Relaxed surfaces of VTi2O5 (Cmcm)

Miller indices refer to the conventional cell with roughly a = 3.8 Å, b = 9.8 Å, c = 10.1 Å. A slab's termination, or an adsorbate's site, needn't be the most stable one. Unless it was free, the lattice is the bulk crystal's, which may come from another functional.

A (110) slab (60 O, 24 Ti and 12 V atoms, net moment 36 μB), relaxed in r2SCAN:
96
Lattice="5.2345 0 0 0 19.9717 0 0 0 23.9132" pbc="T T F"
O 1.256 5.563 7.442
O 1.256 9.416 7.442
O 1.256 15.549 7.442
O 1.256 19.402 7.442
O 2.034 2.496 7.596
O 2.034 12.482 7.596
V 2.175 7.489 7.858
V 2.175 17.475 7.858
Ti 2.604 0.71 8.092
Ti 2.604 4.283 8.092
O 3.59 6.116 8.087
O 3.59 8.863 8.087
Ti 2.604 10.696 8.092
Ti 2.604 14.268 8.092
O 3.59 16.102 8.087
O 3.59 18.849 8.087
O 4.388 1.135 8.589
O 4.388 3.858 8.589
O 4.388 11.121 8.589
O 4.388 13.844 8.589
Ti 5.183 5.609 8.785
Ti 5.183 9.37 8.785
Ti 5.183 15.595 8.785
Ti 5.183 19.356 8.785
V 0.495 2.496 9.129
V 0.495 12.482 9.129
O 0.708 7.489 9.231
O 0.708 17.475 9.231
O 1.645 0.789 9.637
O 1.645 4.203 9.637
O 1.645 10.775 9.637
O 1.645 14.189 9.637
O 4.974 5.629 10.787
O 4.974 9.35 10.787
O 4.974 15.615 10.787
O 4.974 19.335 10.787
O 0.398 2.496 11.244
V 0.804 7.489 11.225
O 0.398 12.482 11.244
V 0.804 17.475 11.225
Ti 1.264 0.639 11.572
Ti 1.264 4.354 11.572
Ti 1.264 10.625 11.572
Ti 1.264 14.34 11.572
O 2.127 6.135 11.699
O 2.127 8.844 11.699
O 2.127 16.121 11.699
O 2.127 18.829 11.699
O 2.929 1.142 12.214
O 2.929 3.851 12.214
O 2.929 11.128 12.214
O 2.929 13.837 12.214
Ti 3.793 5.632 12.342
Ti 3.793 9.347 12.342
Ti 3.793 15.618 12.342
Ti 3.793 19.333 12.342
V 4.252 2.496 12.688
O 4.659 7.489 12.669
V 4.252 12.482 12.688
O 4.659 17.475 12.669
O 0.083 0.636 13.126
O 0.083 4.357 13.126
O 0.083 10.622 13.126
O 0.083 14.342 13.126
O 3.412 5.782 14.276
O 3.412 9.196 14.276
O 3.412 15.768 14.276
O 3.412 19.182 14.276
O 4.348 2.496 14.682
O 4.348 12.482 14.682
V 4.561 7.489 14.784
V 4.561 17.475 14.784
Ti 5.108 0.616 15.128
Ti 5.108 4.377 15.128
Ti 5.108 10.602 15.128
Ti 5.108 14.363 15.128
O 0.669 6.128 15.324
O 0.669 8.851 15.324
O 0.669 16.114 15.324
O 0.669 18.837 15.324
O 1.467 1.123 15.826
O 1.467 3.87 15.826
Ti 2.453 5.703 15.821
Ti 2.453 9.276 15.821
O 1.467 11.109 15.826
O 1.467 13.856 15.826
Ti 2.453 15.689 15.821
Ti 2.453 19.261 15.821
V 2.881 2.496 16.055
V 2.881 12.482 16.055
O 3.022 7.489 16.317
O 3.022 17.475 16.317
O 3.8 0.57 16.471
O 3.8 4.423 16.471
O 3.8 10.556 16.471
O 3.8 14.409 16.471

A (023) slab (80 O, 32 Ti and 16 V atoms, net moment 48 μB), relaxed in r2SCAN:
128
Lattice="3.7638 0 0 0 35.4653 0 0 0 25.3588" pbc="T T F"
O 1.882 14.799 7.397
O 0 32.532 7.397
O 0 0.131 7.913
O 1.882 2.729 7.851
O 1.882 17.864 7.913
O 0 20.461 7.851
O 0 12.614 8.113
O 1.882 30.347 8.113
V 1.882 0.803 8.225
O 1.882 6.435 8.186
V 0 18.536 8.225
O 0 24.168 8.186
Ti 1.882 13.23 8.404
Ti 0 30.963 8.404
Ti 1.882 4.301 8.591
Ti 0 22.033 8.591
Ti 0 6.878 8.713
Ti 1.882 16.096 8.664
Ti 1.882 24.611 8.713
Ti 0 33.829 8.664
O 0 4.756 8.755
O 1.882 22.488 8.755
V 0 10.78 9.001
O 0 16.454 9.042
V 1.882 28.513 9.001
O 1.882 34.187 9.042
O 0 8.726 9.066
O 1.882 26.459 9.066
O 1.882 11.354 9.394
O 0 29.087 9.394
O 1.882 14.308 9.814
O 0 32.041 9.814
O 1.882 1.131 10.116
O 0 18.863 10.116
O 1.882 4.09 10.52
O 0 21.823 10.52
O 0 6.682 10.56
O 1.882 24.415 10.56
O 1.882 16.676 10.836
O 0 34.408 10.836
V 0 4.732 10.942
V 1.882 22.465 10.942
Ti 0 8.509 11.089
O 0 10.602 11.058
Ti 0 17.104 11.076
Ti 1.882 26.242 11.089
O 1.882 28.335 11.058
Ti 1.882 34.837 11.076
Ti 1.882 11.038 11.411
Ti 0 28.771 11.411
O 1.882 8.857 11.453
O 0 26.59 11.453
Ti 1.882 2.255 11.568
Ti 0 19.988 11.568
V 1.882 14.732 11.734
V 0 32.464 11.734
O 0 2.755 11.782
O 1.882 20.488 11.782
O 1.882 12.784 12.001
O 0 30.517 12.001
O 0 15.361 12.194
O 1.882 33.093 12.194
O 1.882 0.559 12.514
O 0 18.292 12.514
O 0 5.202 12.845
O 1.882 22.935 12.845
O 0 8.133 13.165
O 1.882 25.866 13.165
O 1.882 10.71 13.357
O 0 28.443 13.357
O 1.882 3.006 13.577
V 1.882 8.762 13.625
O 0 20.739 13.577
V 0 26.495 13.625
Ti 0 3.506 13.79
Ti 1.882 21.239 13.79
Ti 1.882 12.456 13.948
O 1.882 14.637 13.906
Ti 0 30.189 13.948
O 0 32.369 13.906
Ti 0 6.39 14.283
O 0 12.892 14.3
Ti 0 14.985 14.27
Ti 1.882 24.122 14.283
O 1.882 30.625 14.3
Ti 1.882 32.718 14.27
V 1.882 1.029 14.417
V 0 18.762 14.417
O 1.882 6.819 14.523
O 0 24.551 14.523
O 0 1.671 14.839
O 0 16.812 14.799
O 1.882 19.404 14.839
O 1.882 34.545 14.799
O 0 4.631 15.242
O 1.882 22.364 15.242
O 1.882 9.186 15.545
O 0 26.919 15.545
O 1.882 12.14 15.965
O 0 29.873 15.965
O 0 7.04 16.316
O 0 14.768 16.292
O 1.882 24.773 16.316
O 1.882 32.501 16.292
V 0 12.714 16.358
V 1.882 30.447 16.358
O 1.882 1.006 16.604
Ti 0 16.616 16.645
O 0 18.738 16.604
Ti 1.882 34.348 16.645
Ti 1.882 7.398 16.695
Ti 0 25.13 16.695
Ti 0 1.461 16.768
Ti 1.882 19.193 16.768
Ti 1.882 10.264 16.954
Ti 0 27.996 16.954
V 0 4.958 17.134
V 1.882 22.691 17.134
O 0 10.88 17.246
O 1.882 17.059 17.173
O 1.882 28.613 17.246
O 0 34.792 17.173
O 1.882 5.63 17.445
O 0 23.363 17.445
O 0 3.033 17.508
O 1.882 20.765 17.508
O 1.882 8.695 17.962
O 0 26.428 17.962
